Relaxed structures: Bi12SnO20

A uniaxial stress strained Bi12SnO20 along [111]. Positive strain is tensile. The atoms and the rest of the lattice relaxed, so that the only stress is the imposed one.

Bi12SnO20 (I23), relaxed in HISS:
{"group": "I23", "cell": {"a": 10.218}, "sites": [["Bi", "24f", 0.0165, 0.3193, 0.8235], ["O", "8c", 0.1096, 0.1096, 0.1096], ["O", "8c", 0.1869, 0.1869, 0.8131], ["O", "24f", 0.0143, 0.2593, 0.3644], ["Sn", "2a", 0, 0, 0]]}

Bi12SnO20 (I23), -1.2% uniaxial strain along [111], relaxed in r2SCAN:
{"group": "R3", "cell": {"a": 14.566, "c": 8.779}, "sites": [["Bi", "9b", 0.017, 0.1767, 0.6792], ["Bi", "9b", 0.0568, 0.4474, 0.7546], ["Bi", "9b", 0.1035, 0.7038, 0.558], ["Bi", "9b", 0.1559, 0.1481, 0.3395], ["O", "3a", 0, 0, 0.3763], ["O", "3a", 0, 0, 0.776], ["O", "9b", 0.01, 0.6381, 0.7502], ["O", "9b", 0.0441, 0.8439, 0.5786], ["O", "9b", 0.0468, 0.3347, 0.6004], ["O", "9b", 0.0812, 0.5408, 0.5423], ["O", "9b", 0.1469, 0.0711, 0.0739], ["O", "9b", 0.1694, 0.4514, 0.0727], ["Sn", "3a", 0, 0, 0.9995]]}

Bi12SnO20 (I23), -1.2% uniaxial strain along [111], relaxed in PBEsol:
{"group": "R3", "cell": {"a": 14.465, "c": 8.719}, "sites": [["Bi", "9b", 0.0156, 0.1756, 0.679], ["Bi", "9b", 0.0569, 0.4472, 0.7568], ["Bi", "9b", 0.1045, 0.705, 0.558], ["Bi", "9b", 0.1569, 0.1498, 0.3387], ["O", "3a", 0, 0, 0.3752], ["O", "3a", 0, 0, 0.7739], ["O", "9b", 0.0097, 0.6351, 0.7522], ["O", "9b", 0.0419, 0.8416, 0.5817], ["O", "9b", 0.0479, 0.3356, 0.5961], ["O", "9b", 0.0806, 0.5405, 0.5421], ["O", "9b", 0.1488, 0.0727, 0.0737], ["O", "9b", 0.1681, 0.4532, 0.072], ["Sn", "3a", 0, 0, 0.9999]]}

Bi12SnO20 (I23), -1.2% uniaxial strain along [111], relaxed in HSE06:
{"group": "R3", "cell": {"a": 14.602, "c": 8.799}, "sites": [["Bi", "9b", 0.0181, 0.1778, 0.6798], ["Bi", "9b", 0.0567, 0.4478, 0.7529], ["Bi", "9b", 0.1028, 0.7027, 0.5574], ["Bi", "9b", 0.1549, 0.1469, 0.34], ["O", "3a", 0, 0, 0.3758], ["O", "3a", 0, 0, 0.7775], ["O", "9b", 0.0089, 0.6402, 0.747], ["O", "9b", 0.0441, 0.3334, 0.6039], ["O", "9b", 0.0474, 0.8456, 0.5749], ["O", "9b", 0.0816, 0.5412, 0.5427], ["O", "9b", 0.1459, 0.07, 0.0745], ["O", "9b", 0.171, 0.4497, 0.0759], ["Sn", "3a", 0, 0, 0.9997]]}

Bi12SnO20 (I23), -2.4% uniaxial strain along [111], relaxed in r2SCAN:
{"group": "R3", "cell": {"a": 14.625, "c": 8.672}, "sites": [["Bi", "9b", 0.0176, 0.1776, 0.6793], ["Bi", "9b", 0.0566, 0.276, 0.0908], ["Bi", "9b", 0.1032, 0.7032, 0.5551], ["Bi", "9b", 0.1565, 0.1472, 0.3378], ["O", "3a", 0, 0, 0.3743], ["O", "3a", 0, 0, 0.7731], ["O", "9b", 0.0118, 0.6389, 0.7518], ["O", "9b", 0.0447, 0.8432, 0.5787], ["O", "9b", 0.0477, 0.3356, 0.6006], ["O", "9b", 0.0806, 0.5408, 0.5439], ["O", "9b", 0.1464, 0.0686, 0.0736], ["O", "9b", 0.1688, 0.4509, 0.0729], ["Sn", "3a", 0, 0, 0.9989]]}

Bi12SnO20 (I23), -2.4% uniaxial strain along [111], relaxed in PBEsol:
{"group": "R3", "cell": {"a": 14.521, "c": 8.613}, "sites": [["Bi", "9b", 0.0162, 0.1764, 0.6795], ["Bi", "9b", 0.0563, 0.2759, 0.0932], ["Bi", "9b", 0.1043, 0.7043, 0.5553], ["Bi", "9b", 0.1578, 0.1492, 0.3373], ["O", "3a", 0, 0, 0.3718], ["O", "3a", 0, 0, 0.7712], ["O", "9b", 0.0113, 0.6356, 0.7537], ["O", "9b", 0.0423, 0.841, 0.5822], ["O", "9b", 0.0487, 0.3364, 0.5963], ["O", "9b", 0.0799, 0.5403, 0.5436], ["O", "9b", 0.1486, 0.0709, 0.0725], ["O", "9b", 0.1675, 0.4526, 0.072], ["Sn", "3a", 0, 0, 0.9998]]}

Bi12SnO20 (I23), -2.4% uniaxial strain along [111], relaxed in HSE06:
{"group": "R3", "cell": {"a": 14.662, "c": 8.692}, "sites": [["Bi", "9b", 0.0188, 0.179, 0.6796], ["Bi", "9b", 0.0571, 0.2759, 0.089], ["Bi", "9b", 0.1024, 0.7021, 0.5542], ["Bi", "9b", 0.1554, 0.1457, 0.3381], ["O", "3a", 0, 0, 0.3747], ["O", "3a", 0, 0, 0.7745], ["O", "9b", 0.011, 0.6411, 0.7486], ["O", "9b", 0.0454, 0.3345, 0.6041], ["O", "9b", 0.048, 0.8447, 0.5749], ["O", "9b", 0.0811, 0.5411, 0.5443], ["O", "9b", 0.1451, 0.067, 0.075], ["O", "9b", 0.1704, 0.4493, 0.0762], ["Sn", "3a", 0, 0, 0.9989]]}

Bi12SnO20 (I23), -3.6% uniaxial strain along [111], relaxed in r2SCAN:
{"group": "R3", "cell": {"a": 14.687, "c": 8.566}, "sites": [["Bi", "9b", 0.0183, 0.1786, 0.6796], ["Bi", "9b", 0.056, 0.2755, 0.0938], ["Bi", "9b", 0.103, 0.7025, 0.5523], ["Bi", "9b", 0.1571, 0.1463, 0.3362], ["O", "3a", 0, 0, 0.3721], ["O", "3a", 0, 0, 0.7698], ["O", "9b", 0.0138, 0.6397, 0.7537], ["O", "9b", 0.0453, 0.8426, 0.5789], ["O", "9b", 0.0486, 0.3364, 0.6009], ["O", "9b", 0.0802, 0.5408, 0.5456], ["O", "9b", 0.1458, 0.0663, 0.0728], ["O", "9b", 0.1682, 0.4503, 0.0729], ["Sn", "3a", 0, 0, 0.9981]]}

Bi12SnO20 (I23), -3.6% uniaxial strain along [111], relaxed in PBEsol:
{"group": "R3", "cell": {"a": 14.581, "c": 8.507}, "sites": [["Bi", "9b", 0.0168, 0.1772, 0.6803], ["Bi", "9b", 0.0555, 0.2755, 0.0965], ["Bi", "9b", 0.1041, 0.7035, 0.5526], ["Bi", "9b", 0.1588, 0.1487, 0.3358], ["O", "3a", 0, 0, 0.3673], ["O", "3a", 0, 0, 0.7686], ["O", "9b", 0.013, 0.6362, 0.7556], ["O", "9b", 0.0428, 0.8406, 0.5827], ["O", "9b", 0.0494, 0.337, 0.5967], ["O", "9b", 0.0791, 0.54, 0.5452], ["O", "9b", 0.1485, 0.0693, 0.0709], ["O", "9b", 0.1668, 0.4518, 0.0719], ["Sn", "3a", 0, 0, 0.9999]]}

Bi12SnO20 (I23), -3.6% uniaxial strain along [111], relaxed in HSE06:
{"group": "R3", "cell": {"a": 14.725, "c": 8.586}, "sites": [["Bi", "9b", 0.0195, 0.18, 0.6796], ["Bi", "9b", 0.0565, 0.2753, 0.0919], ["Bi", "9b", 0.1022, 0.7014, 0.5513], ["Bi", "9b", 0.1558, 0.1446, 0.3362], ["O", "3a", 0, 0, 0.3728], ["O", "3a", 0, 0, 0.7713], ["O", "9b", 0.0136, 0.6422, 0.7509], ["O", "9b", 0.0465, 0.3354, 0.6043], ["O", "9b", 0.0486, 0.844, 0.5748], ["O", "9b", 0.081, 0.5413, 0.5461], ["O", "9b", 0.1444, 0.0644, 0.0748], ["O", "9b", 0.1699, 0.4488, 0.0761], ["Sn", "3a", 0, 0, 0.9979]]}

Bi12SnO20 (I23), -3.6% uniaxial strain along [111], relaxed in HISS:
{"group": "R3", "cell": {"a": 14.635, "c": 8.531}, "sites": [["Bi", "9b", 0.019, 0.1799, 0.6794], ["Bi", "9b", 0.0566, 0.2746, 0.0924], ["Bi", "9b", 0.1027, 0.7018, 0.5505], ["Bi", "9b", 0.1555, 0.1447, 0.3359], ["O", "3a", 0, 0, 0.3718], ["O", "3a", 0, 0, 0.7711], ["O", "9b", 0.0152, 0.6442, 0.7509], ["O", "9b", 0.048, 0.336, 0.6068], ["O", "9b", 0.0485, 0.8453, 0.5746], ["O", "9b", 0.0834, 0.5426, 0.5473], ["O", "9b", 0.1436, 0.0633, 0.0748], ["O", "9b", 0.1702, 0.4482, 0.0741], ["Sn", "3a", 0, 0, 0.9969]]}

Bi12SnO20 (I23), -3.6% uniaxial strain along [111], other dimensions held, relaxed in r2SCAN:
{"group": "R3", "cell": {"a": 14.51, "c": 8.566}, "sites": [["Bi", "9b", 0.0162, 0.1766, 0.6795], ["Bi", "9b", 0.0563, 0.2757, 0.094], ["Bi", "9b", 0.1044, 0.7043, 0.5543], ["Bi", "9b", 0.1575, 0.1487, 0.3367], ["O", "3a", 0, 0, 0.3713], ["O", "3a", 0, 0, 0.7708], ["O", "9b", 0.0133, 0.638, 0.7544], ["O", "9b", 0.0425, 0.8425, 0.5815], ["O", "9b", 0.0499, 0.3367, 0.599], ["O", "9b", 0.0812, 0.5411, 0.5446], ["O", "9b", 0.1476, 0.0693, 0.0723], ["O", "9b", 0.1678, 0.4516, 0.0701], ["Sn", "3a", 0, 0, 0.999]]}

Bi12SnO20 (I23), -3.6% uniaxial strain along [111], other dimensions held, relaxed in PBEsol:
{"group": "R3", "cell": {"a": 14.411, "c": 8.507}, "sites": [["Bi", "9b", 0.0149, 0.1756, 0.6797], ["Bi", "9b", 0.056, 0.2757, 0.0965], ["Bi", "9b", 0.1053, 0.7054, 0.554], ["Bi", "9b", 0.159, 0.1506, 0.336], ["O", "3a", 0, 0, 0.3673], ["O", "3a", 0, 0, 0.7696], ["O", "9b", 0.0132, 0.635, 0.7566], ["O", "9b", 0.04, 0.8403, 0.5851], ["O", "9b", 0.0513, 0.3377, 0.5948], ["O", "9b", 0.0801, 0.5405, 0.5443], ["O", "9b", 0.1498, 0.0714, 0.0714], ["O", "9b", 0.1663, 0.4534, 0.0689], ["Sn", "3a", 0, 0, 0.0006]]}

Bi12SnO20 (I23), -3.6% uniaxial strain along [111], other dimensions held, relaxed in HSE06:
{"group": "R3", "cell": {"a": 14.544, "c": 8.586}, "sites": [["Bi", "9b", 0.0173, 0.1777, 0.6798], ["Bi", "9b", 0.0566, 0.2756, 0.0921], ["Bi", "9b", 0.1037, 0.7032, 0.5539], ["Bi", "9b", 0.1565, 0.1473, 0.3371], ["O", "3a", 0, 0, 0.3719], ["O", "3a", 0, 0, 0.7718], ["O", "9b", 0.0126, 0.6401, 0.7516], ["O", "9b", 0.0455, 0.844, 0.578], ["O", "9b", 0.0476, 0.3355, 0.6023], ["O", "9b", 0.082, 0.5415, 0.545], ["O", "9b", 0.1464, 0.0682, 0.0731], ["O", "9b", 0.1692, 0.45, 0.073], ["Sn", "3a", 0, 0, 0.9985]]}
